Relaxed structures: F-43m ZnSe(110) on P4/nmm LaCuOSe(100)

3 cells of ZnSe(110) on 2 of LaCuOSe(100), with [1-10] along [010]; the film is strained by +3.3% and +1.3% in the plane and −1.6% along its normal. The learned potential PET-MAD placed the film on the substrate, for up to three pairs of terminations. DFT then relaxed up to 6 Å on each side of the interface, with the rest of the substrate held and the rest of the film rigid, and the same atoms of each slab alone.

The interface (18 Cu, 18 La, 18 O, 48 Se and 30 Zn atoms), relaxed in r2SCAN+rVV10:
132
Lattice="4.0426 0 0 0 17.4965 0 0 0 50.4" pbc="T T F"
O 0.002 3.959 7.131
Se 2.026 7.376 7.068
O 0.002 12.707 7.131
Se 2.026 16.124 7.068
La 2.023 2.94 7.31
La 2.023 11.688 7.31
Cu 0.007 8.452 7.66
Cu 0.007 17.2 7.66
La 0.001 5.516 8.998
La 0.001 14.265 8.998
O 2.022 4.322 9.097
O 2.022 13.07 9.097
Se 0.005 1.455 9.304
Cu 2.028 8.581 9.255
Se 0.005 10.203 9.304
Cu 2.028 17.329 9.255
O 0.001 4.395 11.146
O 0.001 13.143 11.146
La 2.022 3.161 11.226
Se 2.024 7.193 11.229
Cu 0.005 8.653 11.248
La 2.022 11.91 11.226
Se 2.024 15.941 11.229
Cu 0.005 17.401 11.248
Cu 2.021 0 13.21
Se 0 1.47 13.21
O 2.021 4.374 13.21
La 0 5.61 13.21
Cu 2.021 8.748 13.21
Se 0 10.219 13.21
O 2.021 13.122 13.21
La 0 14.358 13.21
Cu 0 0 15.231
La 2.021 3.139 15.231
O 0 4.374 15.231
Se 2.021 7.278 15.231
Cu 0 8.748 15.231
La 2.021 11.887 15.231
O 0 13.122 15.231
Se 2.021 16.026 15.231
Cu 2.021 0 17.253
Se 0 1.47 17.253
O 2.021 4.374 17.253
La 0 5.61 17.253
Cu 2.021 8.748 17.253
Se 0 10.219 17.253
O 2.021 13.122 17.253
La 0 14.358 17.253
La 2.026 11.86 19.233
O 0.004 13.108 19.21
Se 2.025 16.006 19.223
Cu 0.006 17.442 19.195
La 2.016 3.159 19.277
Se 2.02 7.234 19.334
Cu 0 8.7 19.295
O 4.038 4.385 19.37
Se 4.037 1.418 21.198
Cu 2.043 8.767 21.248
Se 0.011 10.344 21.206
O 2.03 13.091 21.213
La 0.009 14.326 21.249
Cu 2.019 17.423 21.227
O 2.01 4.289 21.443
La 4.032 5.453 21.542
Cu 0.029 8.609 22.814
Cu 0.01 17.208 22.931
Se 2.033 15.845 23.146
O 0.011 13.113 23.206
La 2.005 2.803 23.256
O 4.026 3.826 23.312
La 2.034 12.076 23.278
Se 2.05 7.686 23.606
Se 0.026 0.139 25.532
Zn 2.052 9.325 25.541
Se 0.031 10.841 25.576
Zn 2.047 16.182 25.598
Se 0.056 5.68 25.719
Zn 2.079 4.677 26.429
Zn 0.035 12.715 27.286
Se 2.056 14.261 27.255
Zn 0.035 1.243 27.665
Se 2.058 2.641 27.673
Zn 0.048 7.017 27.721
Se 2.068 8.359 27.755
Zn 2.059 15.64 29.402
Se 0.041 11.437 29.457
Se 0.038 17.121 29.503
Zn 2.058 4.117 29.625
Se 0.038 5.483 29.626
Zn 2.062 10.009 29.56
Zn 0.039 1.169 31.489
Se 2.06 2.602 31.489
Zn 0.039 7.001 31.489
Se 2.06 8.434 31.489
Zn 0.039 12.833 31.489
Se 2.06 14.266 31.489
Zn 2.061 4.085 33.453
Se 0.039 5.518 33.453
Zn 2.061 9.917 33.453
Se 0.039 11.35 33.453
Zn 2.061 15.749 33.453
Se 0.039 17.182 33.453
Zn 0.039 1.169 35.416
Se 2.06 2.602 35.416
Zn 0.039 7.001 35.416
Se 2.06 8.434 35.416
Zn 0.039 12.833 35.416
Se 2.06 14.266 35.416
Zn 2.061 4.085 37.379
Se 0.039 5.518 37.379
Zn 2.061 9.917 37.379
Se 0.039 11.35 37.379
Zn 2.061 15.749 37.379
Se 0.039 17.182 37.379
Zn 0.042 1.177 39.317
Zn 0.042 7.009 39.317
Zn 0.042 12.841 39.317
Se 2.061 2.618 39.353
Se 2.061 8.45 39.353
Se 2.061 14.282 39.353
Se 0.04 5.518 41.296
Se 0.04 11.351 41.296
Se 0.04 17.183 41.296
Zn 2.064 4.083 41.368
Zn 2.064 9.916 41.368
Zn 2.064 15.748 41.368
Zn 0.037 1.586 42.767
Zn 0.037 7.418 42.767
Zn 0.037 13.25 42.767
Se 2.06 2.709 43.38
Se 2.06 8.542 43.38
Se 2.06 14.374 43.38

The strained slab of F-43m ZnSe(110) alone (30 Se and 30 Zn atoms), relaxed in r2SCAN+rVV10:
60
Lattice="4.0426 0 0 0 17.4965 0 0 0 32" pbc="T T F"
Se 0.041 5.631 7.055
Se 0.041 11.463 7.054
Se 0.04 17.295 7.054
Zn 2.061 4.515 7.671
Zn 2.061 10.347 7.67
Zn 2.06 16.179 7.67
Zn 0.043 1.178 9.063
Se 2.063 2.612 9.141
Zn 0.043 7.01 9.063
Se 2.063 8.444 9.14
Zn 0.043 12.842 9.063
Se 2.063 14.275 9.14
Zn 2.064 4.105 11.116
Se 0.042 5.545 11.081
Zn 2.064 9.937 11.116
Se 0.042 11.378 11.08
Zn 2.064 15.769 11.116
Se 0.042 17.209 11.08
Zn 0.042 1.177 13.055
Se 2.063 2.61 13.055
Zn 0.042 7.01 13.055
Se 2.063 8.443 13.055
Zn 0.042 12.842 13.055
Se 2.063 14.275 13.055
Zn 2.063 4.094 15.018
Se 0.042 5.527 15.018
Zn 2.063 9.926 15.018
Se 0.042 11.359 15.018
Zn 2.063 15.758 15.018
Se 0.042 17.191 15.018
Zn 0.042 1.177 16.981
Se 2.063 2.61 16.981
Zn 0.042 7.01 16.981
Se 2.063 8.443 16.981
Zn 0.042 12.842 16.981
Se 2.063 14.275 16.981
Zn 2.063 4.094 18.944
Se 0.042 5.527 18.944
Zn 2.063 9.926 18.944
Se 0.042 11.359 18.944
Zn 2.063 15.758 18.944
Se 0.042 17.191 18.944
Zn 0.045 1.186 20.882
Se 2.064 2.627 20.919
Zn 0.045 7.018 20.882
Se 2.064 8.459 20.919
Zn 0.045 12.85 20.882
Se 2.064 14.291 20.919
Zn 2.066 4.092 22.934
Se 0.043 5.527 22.861
Zn 2.066 9.925 22.934
Se 0.043 11.359 22.861
Zn 2.066 15.757 22.934
Se 0.043 17.192 22.861
Zn 0.04 1.595 24.333
Zn 0.04 7.427 24.333
Zn 0.04 13.259 24.333
Se 2.063 2.718 24.946
Se 2.063 8.55 24.946
Se 2.063 14.383 24.946
